Monoclinic Rb2Be8As5P from first principles

This crystal was built from RbZn4P3 (R-3m; itself a constructed crystal) by replacing Zn by Be, then replacing 83.3% of the P by As in an ordered pattern.

GPAW relaxed the cell in PBEsol, with GPAW's PBE PAW data sets, plane waves to 400 eV, Gaussian smearing of 0.02 eV. That geometry also served for the hybrid HSE06 (VASP). A copy was also relaxed with the machine-learned potential PET-MAD-S 1.6.

Computing times, on virtual CPUs of a shared Intel Xeon server
Method | k-points | One run
PBEsol (GPAW) | 7×4×2 | 1.9 min on 2 CPUs
r2SCAN (VASP) | 7×4×2 | not given
HLE17 (VASP) | 7×4×2 | not given
CAM-B3LYP (VASP) | 4×2×1 | not given
HSE06 (VASP) | 4×2×1 | not given
PET-MAD-S 1.6 | n/a | under 1 s on 1 CPU
One run is the wall time to compute the 16-atom cell from scratch, at fixed geometry with those k-points, plus any analysis of its bands, orbitals and charges, which differs between methods.

The formation energy's elemental references include orthorhombic P.

Property | PBEsol | HSE06 | PET-MAD-S 1.6
Band gap (eV) | 0.00 | 0.63 | n/a
Formation energy (eV/atom) | −0.209 | n/a | −0.311
Volume per atom (Å³) | 17.32 | n/a | 17.51
Bulk modulus (GPa) | n/a | n/a | 58

It has no band gap in PBEsol. CAM-B3LYP typically makes a semiconductor's gap 2.5 eV too wide. The hybrid CAM-B3LYP in the program VASP disagrees on the band gap, giving 3.35 eV.

At 0 K, PET-MAD-S 1.6 finds no imaginary vibration in a supercell of 64 atoms. Its PBEsol energy of mixing from RbBe4P3 and RbBe4As3 in the R-3m structure is +3 meV/atom.

data_Rb2Be8As5P
_symmetry_space_group_name_H-M 'P2/m'
_symmetry_Int_Tables_number 10
_cell_length_a 6.532
_cell_length_b 3.772
_cell_length_c 11.456
_cell_angle_alpha 90
_cell_angle_beta 100.94
_cell_angle_gamma 90
loop_
_atom_site_label
_atom_site_fract_x
_atom_site_fract_y
_atom_site_fract_z
P1 0 0.5 0.5
As1 0.5 0 0.5
As2 0.7429 0 0.2267
As3 0.2408 0.5 0.2255
Be1 0.1869 0 0.5808
Be2 0.2987 0.5 0.418
Be3 0.0732 0.5 0.7185
Be4 0.4258 0 0.2783
Rb1 0 0 0
Rb2 0.5 0.5 0